Relaxed surfaces of ScCoTe (F-43m)

Miller indices refer to the conventional cell with roughly a = 6.0 Å. A slab's termination, or an adsorbate's site, needn't be the most stable one. Unless it was free, the lattice is the bulk crystal's, which may come from another functional.

A (110) slab (7 Co, 7 Sc and 7 Te atoms), relaxed in r2SCAN:
21
Lattice="4.256 0 0 0 6.0188 0 0 0 27.6679" pbc="T T F"
Te 0 3.068 7.317
Sc 0 0.073 7.55
Co 2.128 1.538 7.68
Sc 2.128 2.964 9.54
Co 0 4.561 9.588
Te 2.128 5.974 9.602
Co 2.128 1.475 11.717
Te 0 2.984 11.699
Sc 0 5.998 11.711
Sc 2.128 2.979 13.834
Co 0 4.487 13.834
Te 2.128 5.986 13.834
Co 2.128 1.475 15.951
Te 0 2.984 15.969
Sc 0 5.998 15.957
Sc 2.128 2.964 18.128
Co 0 4.561 18.08
Te 2.128 5.974 18.066
Co 2.128 1.538 19.988
Sc 0 0.073 20.118
Te 0 3.068 20.351

A (111) slab (5 Co, 5 Sc and 5 Te atoms), relaxed in r2SCAN with the first 7 atoms held:
15
Lattice="4.256 0 0 -2.128 3.6858 0 0 0 30.5374" pbc="T T F"
Co 0 0 11.794
Sc 0 2.457 12.662
Te 0 0 14.4
Co 0 2.457 15.269
Sc 2.128 1.229 16.137
Te 0 2.457 17.875
Co 2.128 1.229 18.744
Te 0 2.457 7.514
Co 2.128 1.229 8.33
Sc 0 0 9.156
Te 2.128 1.229 10.928
Sc 0 0 19.623
Te 2.128 1.229 21.367
Co 0 0 22.163
Sc 0 2.457 23.099

A (331) slab (10 Co, 10 Sc and 10 Te atoms), relaxed in r2SCAN with the first 12 atoms held:
30
Lattice="4.256 0 0 2.128 9.2757 0 0 0 28.0178" pbc="T T F"
Te 4.256 3.906 11.592
Co 2.128 2.441 11.938
Sc 4.256 0.976 12.283
Te 2.128 7.323 12.973
Co 4.256 5.858 13.318
Sc 2.128 4.394 13.664
Te 2.128 1.465 14.354
Co 0 0 14.699
Sc 4.256 7.811 15.044
Te 4.256 4.882 15.735
Co 2.128 3.417 16.08
Sc 4.256 1.953 16.425
Te 4.256 2.865 7.422
Co 2.128 1.53 8
Sc 4.256 0.014 8.213
Te 2.128 6.346 8.763
Co 4.256 4.889 9.184
Sc 2.128 3.426 9.494
Te 2.128 0.472 10.249
Co 2.128 8.339 10.544
Sc 4.256 6.805 10.851
Te 2.128 8.28 17.147
Co 4.256 6.886 17.472
Sc 2.128 5.347 17.85
Te 2.128 2.389 18.455
Co 4.256 1 18.768
Sc 4.256 8.787 19.263
Co 2.128 4.311 19.999
Te 4.256 5.866 19.994
Sc 4.256 2.889 20.424

A (100) slab (10 Co, 10 Sc and 10 Te atoms), relaxed in r2SCAN:
30
Lattice="6.0188 0 0 0 6.0188 0 0 0 29.9471" pbc="T T F"
Co 1.505 4.514 7.859
Te 3.084 0.075 8.89
Te 5.944 2.935 8.89
Sc 2.932 3.087 9.011
Sc 0.077 5.942 9.011
Co 1.505 1.505 10.491
Co 4.514 4.514 10.491
Sc 0.007 3.016 11.94
Sc 3.003 6.012 11.94
Te 6.015 0.004 11.98
Te 3.014 3.005 11.98
Co 4.514 1.505 13.469
Co 1.505 4.514 13.47
Sc 0.001 0 14.974
Te 3.01 0 14.974
Sc 3.009 3.009 14.974
Te 6.018 3.009 14.974
Co 1.505 1.505 16.477
Co 4.514 4.514 16.479
Sc 3.003 0.007 18.007
Sc 0.007 3.003 18.007
Te 3.014 3.014 17.967
Te 6.015 6.015 17.967
Co 4.514 1.505 19.456
Co 1.505 4.514 19.456
Sc 0.077 0.077 20.936
Sc 2.932 2.932 20.936
Te 5.944 3.084 21.057
Te 3.084 5.944 21.057
Co 1.505 1.505 22.088
